Relaxed crystal structures

La6NbNi (P63/mmc), relaxed in r2SCAN:
{"group": "P6_3/mmc", "cell": {"a": 10.663, "c": 4.962}, "sites": [["La", "6h", 0.1452, 0.2904, 0.25], ["La", "6h", 0.5609, 0.1218, 0.25], ["Nb", "2c", "1/3", "2/3", 0.25], ["Ni", "2b", 0, 0, 0.25]]}

La6NbNi (P21/m), relaxed in r2SCAN:
{"group": "P2_1/m", "cell": {"a": 7.211, "b": 10.234, "c": 6.837, "beta": 87.51}, "sites": [["La", "2e", 0.0394, 0.25, 0.8553], ["La", "2e", 0.5579, 0.25, 0.6127], ["La", "4f", 0.1678, 0.0698, 0.3309], ["La", "4f", 0.6777, 0.0657, 0.1726], ["Ni", "2e", 0.8949, 0.25, 0.4484], ["Nb", "2e", 0.4595, 0.25, 0.0324]]}

La6NbNi (P4/nmm), relaxed in r2SCAN:
{"group": "P4/nmm", "origin": 2, "cell": {"a": 3.87, "c": 34.879}, "sites": [["Nb", "2a", 0.75, 0.25, 0], ["Ni", "2c", 0.25, 0.25, 0.0525], ["La", "2c", 0.25, 0.25, 0.9159], ["La", "2c", 0.25, 0.25, 0.1608], ["La", "2c", 0.25, 0.25, 0.7646], ["La", "2c", 0.25, 0.25, 0.3107], ["La", "2c", 0.25, 0.25, 0.6136], ["La", "2c", 0.25, 0.25, 0.4621]]}

La6NbNi (Pmmn), relaxed in r2SCAN:
{"group": "Pmmn", "origin": 2, "cell": {"a": 3.855, "b": 3.867, "c": 174.619}, "sites": [["Nb", "2b", 0.25, 0.75, 0], ["Nb", "2a", 0.25, 0.25, 0.0142], ["Nb", "2a", 0.75, 0.75, 0.0141], ["Nb", "2b", 0.25, 0.75, 0.0279], ["Nb", "2b", 0.75, 0.25, 0.0279], ["Ni", "2a", 0.25, 0.25, 0.0386], ["La", "2a", 0.75, 0.75, 0.0453], ["La", "2a", 0.25, 0.25, 0.0605], ["La", "2a", 0.75, 0.75, 0.0754], ["La", "2a", 0.25, 0.25, 0.0905], ["La", "2a", 0.75, 0.75, 0.1056], ["La", "2a", 0.25, 0.25, 0.1208], ["La", "2a", 0.75, 0.75, 0.1359], ["La", "2a", 0.25, 0.25, 0.151], ["La", "2a", 0.75, 0.75, 0.1662], ["La", "2a", 0.25, 0.25, 0.1812], ["La", "2a", 0.75, 0.75, 0.1961], ["La", "2a", 0.25, 0.25, 0.2114], ["Ni", "2a", 0.75, 0.75, 0.2172], ["Ni", "2b", 0.75, 0.25, 0.2252], ["La", "2b", 0.25, 0.75, 0.2311], ["La", "2b", 0.75, 0.25, 0.2463], ["La", "2b", 0.25, 0.75, 0.2612], ["La", "2b", 0.75, 0.25, 0.2763], ["La", "2b", 0.25, 0.75, 0.2914], ["La", "2b", 0.75, 0.25, 0.3066], ["La", "2b", 0.25, 0.75, 0.3217], ["La", "2b", 0.75, 0.25, 0.3369], ["La", "2b", 0.25, 0.75, 0.352], ["La", "2b", 0.75, 0.25, 0.3671], ["La", "2b", 0.25, 0.75, 0.382], ["La", "2b", 0.75, 0.25, 0.3972], ["Ni", "2b", 0.25, 0.75, 0.4031], ["Ni", "2a", 0.25, 0.25, 0.4111], ["La", "2a", 0.75, 0.75, 0.4169], ["La", "2a", 0.25, 0.25, 0.4322], ["La", "2a", 0.75, 0.75, 0.4471], ["La", "2a", 0.25, 0.25, 0.4621], ["La", "2a", 0.75, 0.75, 0.4773], ["La", "2a", 0.25, 0.25, 0.4924]]}

La6NbNi (Pmma), relaxed in r2SCAN:
{"group": "Pmma", "cell": {"a": 3.977, "b": 3.836, "c": 34.047}, "sites": [["Nb", "2e", 0.25, 0, 0.0218], ["La", "2f", 0.75, 0.5, 0.0684], ["La", "2e", 0.25, 0, 0.146], ["La", "2f", 0.75, 0.5, 0.2218], ["La", "2e", 0.25, 0, 0.2979], ["La", "2f", 0.75, 0.5, 0.3733], ["La", "2e", 0.25, 0, 0.4506], ["Ni", "2f", 0.75, 0.5, 0.48]]}

La3Ni (Cmcm), relaxed in r2SCAN:
{"group": "Cmcm", "cell": {"a": 3.888, "b": 32.791, "c": 3.92}, "sites": [["La", "4c", 0, 0.0515, 0.25], ["La", "4c", 0, 0.2104, 0.25], ["La", "4c", 0, 0.3682, 0.25], ["Ni", "4c", 0, 0.479, 0.25]]}

La6NbNi (Imma), relaxed in r2SCAN:
{"group": "Imma", "cell": {"a": 3.849, "b": 3.848, "c": 140.347}, "sites": [["La", "4e", 0, 0.25, 0.0123], ["La", "4e", 0, 0.25, 0.0499], ["La", "4e", 0, 0.25, 0.0876], ["La", "4e", 0, 0.25, 0.1254], ["La", "4e", 0, 0.25, 0.1632], ["La", "4e", 0, 0.25, 0.2007], ["La", "4e", 0, 0.25, 0.5313], ["La", "4e", 0, 0.25, 0.5687], ["La", "4e", 0, 0.25, 0.6065], ["La", "4e", 0, 0.25, 0.6443], ["La", "4e", 0, 0.25, 0.682], ["La", "4e", 0, 0.25, 0.7196], ["Nb", "4e", 0, 0.25, 0.2582], ["Nb", "4e", 0, 0.25, 0.7587], ["Ni", "4e", 0, 0.25, 0.2279], ["Ni", "4e", 0, 0.25, 0.505]]}
